Relaxed structures from a DFT study of trifluoroacetylacetone (enol) adsorbed on bare Mo(110)

They can include metastable forms and reference structures, such as a clean host or a free molecule. Learned potentials proposed many of the starting structures, and made any amorphous part.

A slab (C5F3H5Mo64O2), relaxed in r2SCAN+rVV10 with the first 32 atoms held:
79
Lattice="10.8912 0 0 -3.6304 10.2683 0 0 0 28" pbc="T T F"
Mo 0.908 1.284 5
Mo 3.63 1.284 5
Mo 6.353 1.284 5
Mo 9.076 1.284 5
Mo 0 3.851 5
Mo 2.723 3.851 5
Mo 5.446 3.851 5
Mo 8.168 3.851 5
Mo -0.908 6.418 5
Mo 1.815 6.418 5
Mo 4.538 6.418 5
Mo 7.261 6.418 5
Mo -1.815 8.985 5
Mo 0.908 8.985 5
Mo 3.63 8.985 5
Mo 6.353 8.985 5
Mo 0 0 7.223
Mo 2.723 0 7.223
Mo 5.446 0 7.223
Mo 8.168 0 7.223
Mo -0.908 2.567 7.223
Mo 1.815 2.567 7.223
Mo 4.538 2.567 7.223
Mo 7.261 2.567 7.223
Mo -1.815 5.134 7.223
Mo 0.908 5.134 7.223
Mo 3.63 5.134 7.223
Mo 6.353 5.134 7.223
Mo -2.723 7.701 7.223
Mo 0 7.701 7.223
Mo 2.723 7.701 7.223
Mo 5.446 7.701 7.223
Mo -0.006 3.836 9.441
Mo 8.168 3.849 9.449
Mo 7.266 6.414 9.436
Mo 4.557 6.452 9.403
Mo -1.807 8.985 9.444
Mo 3.643 8.998 9.421
Mo 0.91 1.278 9.46
Mo 3.629 1.282 9.457
Mo 6.342 1.285 9.46
Mo 9.073 1.279 9.457
Mo 5.43 3.849 9.459
Mo 2.71 3.853 9.479
Mo -0.888 6.411 9.466
Mo 1.819 6.408 9.494
Mo 0.924 8.975 9.469
Mo 6.367 8.993 9.46
Mo 5.47 7.707 11.548
Mo 5.429 0.005 11.586
Mo 4.567 2.524 11.638
Mo 9.962 2.536 11.566
Mo 1.82 2.571 11.579
Mo 7.266 2.562 11.586
Mo 3.713 5.142 11.639
Mo 6.345 5.134 11.581
Mo 9.048 5.095 11.568
Mo -2.701 7.67 11.582
Mo -0.073 7.69 11.647
Mo -0.903 10.243 11.581
Mo 4.522 10.258 11.57
Mo 7.26 10.258 11.585
Mo 0.817 5.089 11.71
Mo 2.764 7.689 11.66
O 0.683 6.601 13.274
O 1.76 4.155 13.602
C 3.054 4.827 13.673
C 3.041 6.295 13.737
C 1.9 7.189 13.671
F 4.179 2.826 14.283
H 3.884 6.705 14.283
H 1.216 4.31 14.396
H 0.984 8.954 14.476
C 3.892 4.106 14.684
C 1.733 8.211 14.763
F 5.053 4.713 14.93
H 2.676 8.727 14.948
H 1.408 7.731 15.694
F 3.248 3.962 15.869

A slab (C5F3H5Mo64O2), relaxed in r2SCAN+rVV10 with the first 32 atoms held:
79
Lattice="10.8912 0 0 -3.6304 10.2683 0 0 0 28" pbc="T T F"
Mo 0.908 1.284 5
Mo 3.63 1.284 5
Mo 6.353 1.284 5
Mo 9.076 1.284 5
Mo 0 3.851 5
Mo 2.723 3.851 5
Mo 5.446 3.851 5
Mo 8.168 3.851 5
Mo -0.908 6.418 5
Mo 1.815 6.418 5
Mo 4.538 6.418 5
Mo 7.261 6.418 5
Mo -1.815 8.985 5
Mo 0.908 8.985 5
Mo 3.63 8.985 5
Mo 6.353 8.985 5
Mo 0 0 7.223
Mo 2.723 0 7.223
Mo 5.446 0 7.223
Mo 8.168 0 7.223
Mo -0.908 2.567 7.223
Mo 1.815 2.567 7.223
Mo 4.538 2.567 7.223
Mo 7.261 2.567 7.223
Mo -1.815 5.134 7.223
Mo 0.908 5.134 7.223
Mo 3.63 5.134 7.223
Mo 6.353 5.134 7.223
Mo -2.723 7.701 7.223
Mo 0 7.701 7.223
Mo 2.723 7.701 7.223
Mo 5.446 7.701 7.223
Mo 9.065 1.264 9.433
Mo 5.441 3.855 9.443
Mo -0.905 6.432 9.438
Mo 1.835 6.433 9.43
Mo -1.821 8.991 9.444
Mo 0.891 1.297 9.472
Mo 3.612 1.293 9.453
Mo 6.346 1.287 9.452
Mo -0.009 3.847 9.456
Mo 8.184 3.839 9.457
Mo 2.716 3.86 9.464
Mo 4.55 6.413 9.459
Mo 7.285 6.4 9.467
Mo 0.901 8.993 9.454
Mo 3.627 8.986 9.463
Mo 6.357 8.976 9.46
Mo 2.701 0.001 11.591
Mo 5.434 0.009 11.585
Mo 4.527 2.561 11.57
Mo 7.221 2.559 11.552
Mo 3.676 5.138 11.614
Mo 6.357 5.124 11.57
Mo 0.926 5.161 11.598
Mo -2.706 7.688 11.579
Mo -0.017 7.737 11.558
Mo 2.723 7.715 11.557
Mo 5.458 7.708 11.588
Mo 4.525 10.238 11.571
Mo 7.254 10.235 11.575
Mo 9.905 2.518 11.686
Mo 1.856 2.552 11.675
Mo -1.732 5.104 11.738
O -0.927 2.645 13.718
C 1.214 4.516 13.662
O 1.491 3.103 13.789
C -1.29 3.982 13.75
C -0.197 4.941 13.76
H 0.582 2.693 13.987
F 3.468 5.068 14.142
H -0.371 5.864 14.303
H 7.588 3.584 14.402
C 2.162 5.221 14.586
H 8.073 5.281 14.579
C 8.42 4.247 14.651
F 1.943 6.539 14.667
H 8.714 4.052 15.69
F 2.159 4.735 15.833

A slab (C5F3H5Mo64O2), relaxed in r2SCAN+rVV10 with the first 32 atoms held:
79
Lattice="10.8912 0 0 -3.6304 10.2683 0 0 0 28" pbc="T T F"
Mo 0.908 1.284 5
Mo 3.63 1.284 5
Mo 6.353 1.284 5
Mo 9.076 1.284 5
Mo 0 3.851 5
Mo 2.723 3.851 5
Mo 5.446 3.851 5
Mo 8.168 3.851 5
Mo -0.908 6.418 5
Mo 1.815 6.418 5
Mo 4.538 6.418 5
Mo 7.261 6.418 5
Mo -1.815 8.985 5
Mo 0.908 8.985 5
Mo 3.63 8.985 5
Mo 6.353 8.985 5
Mo 0 0 7.223
Mo 2.723 0 7.223
Mo 5.446 0 7.223
Mo 8.168 0 7.223
Mo -0.908 2.567 7.223
Mo 1.815 2.567 7.223
Mo 4.538 2.567 7.223
Mo 7.261 2.567 7.223
Mo -1.815 5.134 7.223
Mo 0.908 5.134 7.223
Mo 3.63 5.134 7.223
Mo 6.353 5.134 7.223
Mo -2.723 7.701 7.223
Mo 0 7.701 7.223
Mo 2.723 7.701 7.223
Mo 5.446 7.701 7.223
Mo 0.896 1.273 9.441
Mo 6.351 1.291 9.444
Mo 1.841 6.447 9.403
Mo 4.546 6.433 9.422
Mo -1.817 8.984 9.448
Mo 0.903 8.988 9.436
Mo 3.617 1.3 9.466
Mo 9.07 1.284 9.46
Mo 0.007 3.84 9.478
Mo 8.168 3.849 9.457
Mo 2.712 3.851 9.495
Mo 5.43 3.863 9.469
Mo -0.904 6.402 9.459
Mo 7.267 6.407 9.46
Mo 3.634 9 9.46
Mo 6.35 8.98 9.457
Mo 2.721 7.727 11.548
Mo 5.409 0.011 11.582
Mo 4.553 2.495 11.646
Mo -0.905 2.573 11.579
Mo 7.236 2.563 11.581
Mo 6.363 5.121 11.586
Mo 9.026 5.147 11.639
Mo 0.886 5.216 11.638
Mo 0.003 7.695 11.58
Mo 5.441 7.683 11.57
Mo 8.162 7.705 11.586
Mo -0.935 10.229 11.568
Mo 7.239 10.239 11.566
Mo 4.529 10.264 11.585
Mo 1.801 2.468 11.71
Mo 3.605 5.17 11.662
O 3.271 2.851 13.27
O 0.606 3.047 13.603
C 3.416 4.194 13.675
C 0.807 4.492 13.673
C 2.193 4.97 13.738
F -1.457 4.886 14.272
H 2.299 5.902 14.284
H 0.931 2.586 14.397
H 5.381 3.908 14.486
C -0.157 5.041 14.68
C 4.432 4.37 14.771
F 0.029 6.337 14.928
H 4.609 5.43 14.959
H 4.083 3.904 15.7
F -0.084 4.385 15.864

A slab (C5F3H5Mo64O2), relaxed in r2SCAN+rVV10 with the first 32 atoms held:
79
Lattice="10.8912 0 0 -3.6304 10.2683 0 0 0 28" pbc="T T F"
Mo 0.908 1.284 5
Mo 3.63 1.284 5
Mo 6.353 1.284 5
Mo 9.076 1.284 5
Mo 0 3.851 5
Mo 2.723 3.851 5
Mo 5.446 3.851 5
Mo 8.168 3.851 5
Mo -0.908 6.418 5
Mo 1.815 6.418 5
Mo 4.538 6.418 5
Mo 7.261 6.418 5
Mo -1.815 8.985 5
Mo 0.908 8.985 5
Mo 3.63 8.985 5
Mo 6.353 8.985 5
Mo 0 0 7.223
Mo 2.723 0 7.223
Mo 5.446 0 7.223
Mo 8.168 0 7.223
Mo -0.908 2.567 7.223
Mo 1.815 2.567 7.223
Mo 4.538 2.567 7.223
Mo 7.261 2.567 7.223
Mo -1.815 5.134 7.223
Mo 0.908 5.134 7.223
Mo 3.63 5.134 7.223
Mo 6.353 5.134 7.223
Mo -2.723 7.701 7.223
Mo 0 7.701 7.223
Mo 2.723 7.701 7.223
Mo 5.446 7.701 7.223
Mo 0.891 1.284 9.44
Mo 3.626 1.29 9.447
Mo 6.366 1.278 9.423
Mo -0.9 6.414 9.447
Mo -1.819 8.988 9.446
Mo 0.914 8.983 9.435
Mo 3.636 8.986 9.449
Mo 9.076 1.281 9.457
Mo -0.008 3.849 9.451
Mo 2.712 3.858 9.491
Mo 5.422 3.866 9.472
Mo 8.167 3.853 9.455
Mo 1.839 6.402 9.485
Mo 4.538 6.424 9.452
Mo 7.257 6.418 9.45
Mo 6.356 8.984 9.455
Mo 0.001 0.008 11.586
Mo 5.428 0.036 11.556
Mo 8.175 0.03 11.569
Mo 4.634 2.49 11.577
Mo -0.877 2.562 11.599
Mo 1.754 2.575 11.601
Mo 7.258 2.586 11.582
Mo -1.811 5.125 11.58
Mo 6.315 5.163 11.596
Mo -0.027 7.737 11.558
Mo 2.752 7.727 11.582
Mo 5.467 7.693 11.587
Mo 8.15 7.699 11.587
Mo -0.912 10.245 11.554
Mo 0.826 5.217 11.672
Mo 3.641 5.184 11.841
O 3.303 3.247 13.009
O 1.317 5.516 13.807
C 2.812 5.617 13.98
F 2.497 7.984 13.974
C 3.403 3.304 14.379
H 0.962 4.895 14.461
H 4.643 1.617 14.702
C 3.004 6.92 14.702
H 2.921 1.286 14.835
C 3.236 4.523 14.897
F 4.29 7.188 14.932
C 3.694 2.027 15.064
F 2.361 6.995 15.886
H 3.325 4.686 15.965
H 3.747 2.172 16.142

A slab (C5F3H5Mo64O2), relaxed in rev-vdW-DF2 with the first 32 atoms held:
79
Lattice="10.9054 0 0 -3.6351 10.2817 0 0 0 28.0364" pbc="T T F"
Mo 0.909 1.286 5.007
Mo 3.635 1.286 5.007
Mo 6.361 1.286 5.007
Mo 9.088 1.286 5.007
Mo 0 3.856 5.007
Mo 2.727 3.856 5.007
Mo 5.453 3.856 5.007
Mo 8.179 3.856 5.007
Mo -0.909 6.426 5.007
Mo 1.817 6.426 5.007
Mo 4.544 6.426 5.007
Mo 7.27 6.426 5.007
Mo -1.817 8.997 5.007
Mo 0.909 8.997 5.007
Mo 3.635 8.997 5.007
Mo 6.361 8.997 5.007
Mo 0 0 7.232
Mo 2.727 0 7.232
Mo 5.453 0 7.232
Mo 8.179 0 7.232
Mo -0.909 2.57 7.232
Mo 1.817 2.57 7.232
Mo 4.544 2.57 7.232
Mo 7.27 2.57 7.232
Mo -1.817 5.141 7.232
Mo 0.909 5.141 7.232
Mo 3.635 5.141 7.232
Mo 6.361 5.141 7.232
Mo -2.727 7.711 7.232
Mo 0 7.711 7.232
Mo 2.727 7.711 7.232
Mo 5.453 7.711 7.232
Mo 4.551 6.441 9.432
Mo 1.842 6.452 9.414
Mo 0.904 8.999 9.447
Mo 0.897 1.274 9.453
Mo 3.62 1.301 9.478
Mo 6.358 1.292 9.455
Mo 9.082 1.287 9.471
Mo 0.011 3.843 9.489
Mo 2.714 3.856 9.505
Mo 5.437 3.868 9.479
Mo 8.179 3.853 9.466
Mo -0.902 6.409 9.471
Mo 7.274 6.417 9.469
Mo -1.819 8.995 9.46
Mo 3.638 9.01 9.47
Mo 6.358 8.992 9.468
Mo 5.418 0.006 11.596
Mo -0.91 2.578 11.592
Mo 7.244 2.567 11.596
Mo 6.37 5.131 11.599
Mo 9.038 5.15 11.631
Mo 0.003 7.7 11.595
Mo 2.723 7.738 11.564
Mo 5.45 7.694 11.584
Mo 8.172 7.713 11.6
Mo -0.935 10.238 11.583
Mo 4.534 10.279 11.598
Mo 7.247 10.251 11.581
Mo 1.807 2.478 11.721
Mo 4.561 2.494 11.66
Mo 0.889 5.215 11.666
Mo 3.609 5.169 11.666
O 3.287 2.827 13.299
O 0.63 3.042 13.635
C 3.445 4.181 13.687
C 0.83 4.494 13.712
C 2.225 4.972 13.748
H 2.341 5.911 14.296
H 0.98 2.57 14.427
F -1.42 4.862 14.436
H 5.423 3.889 14.5
C 4.468 4.358 14.783
C -0.097 5.036 14.768
H 4.649 5.425 14.975
F 0.09 6.349 15.003
H 4.113 3.889 15.72
F 0.061 4.383 15.964

A slab (C5F3H5Mo64O2), relaxed in vdW-DF2 with the first 32 atoms held:
79
Lattice="11.1831 0 0 -3.7277 10.5435 0 0 0 28.7504" pbc="T T F"
Mo 0.932 1.318 5.134
Mo 3.727 1.318 5.134
Mo 6.523 1.318 5.134
Mo 9.319 1.318 5.134
Mo 0 3.954 5.134
Mo 2.796 3.954 5.134
Mo 5.592 3.954 5.134
Mo 8.387 3.954 5.134
Mo -0.932 6.59 5.134
Mo 1.864 6.59 5.134
Mo 4.66 6.59 5.134
Mo 7.456 6.59 5.134
Mo -1.864 9.226 5.134
Mo 0.932 9.226 5.134
Mo 3.727 9.226 5.134
Mo 6.523 9.226 5.134
Mo 0 0 7.417
Mo 2.796 0 7.417
Mo 5.592 0 7.417
Mo 8.387 0 7.417
Mo -0.932 2.636 7.417
Mo 1.864 2.636 7.417
Mo 4.66 2.636 7.417
Mo 7.456 2.636 7.417
Mo -1.864 5.272 7.417
Mo 0.932 5.272 7.417
Mo 3.727 5.272 7.417
Mo 6.523 5.272 7.417
Mo -2.796 7.907 7.417
Mo 0 7.907 7.417
Mo 2.796 7.907 7.417
Mo 5.592 7.907 7.417
Mo 0.924 1.308 9.696
Mo 3.707 1.338 9.726
Mo 6.524 1.323 9.69
Mo 9.317 1.319 9.714
Mo 0.016 3.94 9.734
Mo 5.572 3.964 9.724
Mo 8.386 3.952 9.706
Mo -0.926 6.574 9.709
Mo 1.881 6.611 9.669
Mo 4.663 6.601 9.688
Mo 7.455 6.587 9.707
Mo -1.864 9.226 9.706
Mo 0.928 9.227 9.696
Mo 3.731 9.237 9.712
Mo 6.52 9.221 9.712
Mo 2.78 3.956 9.764
Mo 5.56 0.011 11.892
Mo 4.727 2.553 11.94
Mo 7.423 2.632 11.891
Mo 10.25 2.62 11.869
Mo 6.531 5.278 11.881
Mo 9.265 5.275 11.91
Mo 0.012 7.897 11.889
Mo 2.807 7.923 11.869
Mo 5.601 7.906 11.891
Mo 8.379 7.913 11.895
Mo -0.97 10.52 11.885
Mo 4.645 10.541 11.894
Mo 7.436 10.513 11.885
Mo 0.867 5.345 11.96
Mo 3.682 5.357 11.967
Mo 1.851 2.539 12.053
O 3.435 3.02 13.612
O 0.724 3.183 14.075
C 0.957 4.666 14.133
C 3.525 4.294 14.201
C 2.356 5.055 14.378
H 5.633 4.125 14.703
F -1.341 5.005 14.822
H 1.074 2.735 14.877
H 2.487 5.983 14.922
C 4.702 4.478 15.149
C -0.012 5.223 15.157
F 0.142 6.571 15.348
H 4.819 5.528 15.421
H 4.523 3.901 16.065
F 0.144 4.625 16.409
